Relaxed structures: Pnma NiSi(001) on Fd-3m C(100)

3 cells of NiSi(001) on 8 of C(100), with [100] along [011]; the film is strained by +0.8% and −1.5% in the plane and +0.4% along its normal. The learned potential PET-MAD placed the film on the substrate, for up to three pairs of terminations. DFT then relaxed up to 6 Å on each side of the interface, with the rest of the substrate held and the rest of the film rigid, and the same atoms of each slab alone.

The strained slab of Pnma NiSi(001) alone (30 Ni and 30 Si atoms), relaxed in r2SCAN+rVV10:
60
Lattice="5.0329 0 0 0 10.0658 0 0 0 25.92" pbc="T T F"
Si 2.39 8.891 6.572
Si 1.973 2.133 7.022
Si 1.966 5.586 7.009
Ni 3.577 0.601 7.241
Ni 3.576 7.113 7.24
Ni 3.546 3.865 7.334
Ni 1.111 0.23 7.806
Ni 1.111 7.487 7.807
Ni 1.085 3.861 8.002
Si 4.664 2.156 8.358
Si 4.666 5.566 8.363
Si 4.457 8.89 8.393
Si 2.755 0.482 9.377
Si 2.755 7.235 9.377
Si 2.782 3.86 9.463
Ni 1.221 2.136 9.973
Ni 1.221 5.582 9.976
Ni 1.18 8.893 9.993
Ni 3.738 2.163 10.642
Ni 3.739 5.555 10.644
Ni 3.721 8.892 10.644
Si 0.267 0.493 11.239
Si 0.276 3.858 11.203
Si 0.267 7.226 11.24
Si 2.078 2.182 12.176
Si 2.078 5.537 12.176
Si 2.078 8.892 12.176
Ni 3.649 0.503 12.766
Ni 3.649 3.859 12.766
Ni 3.649 7.214 12.766
Ni 1.133 0.503 13.439
Ni 1.133 3.858 13.439
Ni 1.133 7.213 13.439
Si 4.594 2.181 14.029
Si 4.594 5.536 14.029
Si 4.594 8.891 14.029
Si 2.791 0.505 14.96
Si 2.791 3.861 14.96
Si 2.791 7.216 14.96
Ni 1.226 2.182 15.551
Ni 1.226 5.538 15.551
Ni 1.226 8.893 15.551
Ni 3.723 2.182 16.206
Ni 3.723 5.538 16.206
Ni 3.723 8.893 16.206
Si 0.249 0.505 16.751
Si 0.249 3.86 16.751
Si 0.249 7.215 16.751
Si 2.07 2.184 17.795
Si 2.07 5.539 17.795
Si 2.07 8.894 17.795
Ni 3.599 0.506 18.259
Ni 3.599 3.861 18.259
Ni 3.599 7.216 18.259
Ni 1.04 0.506 18.913
Ni 1.04 3.861 18.913
Ni 1.04 7.216 18.913
Si 4.607 2.182 19.318
Si 4.607 5.537 19.318
Si 4.607 8.892 19.318
